Relaxed structures: In0.9375Ga0.0625As/GaSb on In0.875Al0.125As(110)

Each layer is strained to the substrate's lattice, and an alloy is one quasirandom cell.

A superlattice of the two layers (As32Ga34In30Sb32), relaxed in r2SCAN:
128
Lattice="8.5334 0 0 0 12.068 0 0 0 34.5988" pbc="T T T"
As 2.133 4.393 1.044
As 6.4 4.403 1.022
As 2.133 10.45 1.019
In 0.002 5.927 1.087
In 4.265 5.927 1.087
As 6.4 10.448 1.06
In 0 11.977 1.093
In 4.266 11.977 1.093
In 2.133 2.905 3.235
In 6.4 2.9 3.191
As -0.001 7.423 3.239
As 4.267 7.423 3.239
In 2.133 8.94 3.18
In 6.4 8.943 3.241
As 4.271 1.372 3.272
As 8.529 1.372 3.272
As 6.4 4.411 5.348
As 2.133 10.433 5.346
As 2.133 4.454 5.381
In 4.288 5.963 5.418
In 8.512 5.963 5.418
In 4.287 11.924 5.424
In 8.513 11.924 5.424
As 6.4 10.35 5.491
As 0.002 1.396 7.545
As 4.264 1.396 7.545
In 2.133 2.923 7.514
In 6.4 2.913 7.504
As 4.366 7.518 7.547
As 8.434 7.518 7.547
In 2.133 8.944 7.509
Ga 6.4 8.945 7.538
As 6.4 10.364 9.578
As 2.133 4.441 9.657
As 6.4 4.408 9.662
In 4.285 5.956 9.676
In 8.515 5.955 9.676
As 2.133 10.444 9.662
In 4.287 11.937 9.68
In 8.514 11.937 9.68
In 2.133 2.909 11.809
In 6.4 2.902 11.809
In 2.133 8.942 11.809
In 6.4 8.943 11.81
As 4.276 1.364 11.852
As 8.524 1.364 11.852
As -0.001 7.425 11.852
As 4.267 7.425 11.852
As 2.133 4.439 13.961
As 6.4 4.407 13.959
In 4.286 5.951 14.031
In 8.514 5.951 14.031
As 2.133 10.444 13.957
As 6.4 10.36 14.047
In 4.286 11.933 14.028
In 8.514 11.933 14.028
In 2.133 2.932 16.103
In 6.4 2.924 16.118
In 2.133 8.96 16.111
Ga 6.4 8.957 16.087
As 0.002 1.402 16.168
As 4.265 1.402 16.168
As 4.365 7.527 16.162
As 8.435 7.527 16.162
Ga 4.285 0.083 18.226
Ga 8.515 0.083 18.226
Ga 4.29 6.192 18.225
Ga 8.51 6.192 18.225
Sb 6.4 10.582 18.213
Sb 6.4 4.639 18.331
Sb 2.133 4.685 18.289
Sb 2.133 10.66 18.332
Sb 4.271 1.605 20.403
Sb 8.529 1.605 20.403
Ga 2.133 3.146 20.436
Sb 4.269 7.65 20.433
Sb 8.531 7.65 20.433
Ga 6.4 9.177 20.448
Ga 6.4 3.137 20.486
Ga 2.133 9.172 20.494
Ga 0.002 0.128 22.597
Ga 4.264 0.128 22.597
Sb 2.133 4.614 22.629
Ga 0.003 6.147 22.602
Ga 4.264 6.147 22.602
Sb 6.4 10.672 22.618
Sb 6.4 4.625 22.652
Sb 2.133 10.668 22.653
Sb -0.001 1.608 24.783
Sb 4.267 1.608 24.783
Ga 2.133 3.133 24.812
Ga 6.4 3.134 24.822
Sb 0.001 7.641 24.78
Sb 4.266 7.641 24.78
Ga 2.133 9.169 24.819
Ga 6.4 9.17 24.795
Ga 4.268 0.114 26.956
Ga 8.532 0.114 26.956
Sb 2.133 4.625 26.988
Sb 6.4 4.626 26.994
Ga -0.001 6.152 26.956
Ga 4.267 6.152 26.956
Sb 2.133 10.658 26.993
Sb 6.4 10.654 26.983
Sb -0.001 1.607 29.129
Sb 4.267 1.607 29.129
Sb 0 7.643 29.13
Sb 4.267 7.643 29.13
Ga 2.133 3.134 29.173
Ga 6.4 3.134 29.173
Ga 2.133 9.168 29.173
Ga 6.4 9.169 29.174
Ga 4.268 0.114 31.297
Ga 8.532 0.114 31.297
Ga 0 6.152 31.297
Ga 4.267 6.152 31.297
Sb 2.133 4.625 31.358
Sb 6.4 4.625 31.352
Sb 2.133 10.657 31.352
Sb 6.4 10.653 31.365
Sb 0 1.604 33.46
Sb 4.267 1.604 33.46
Ga 2.133 3.125 33.546
Ga 6.4 3.125 33.534
Sb 0 7.637 33.465
Sb 4.266 7.637 33.465
Ga 2.133 9.16 33.537
Ga 6.4 9.161 33.566
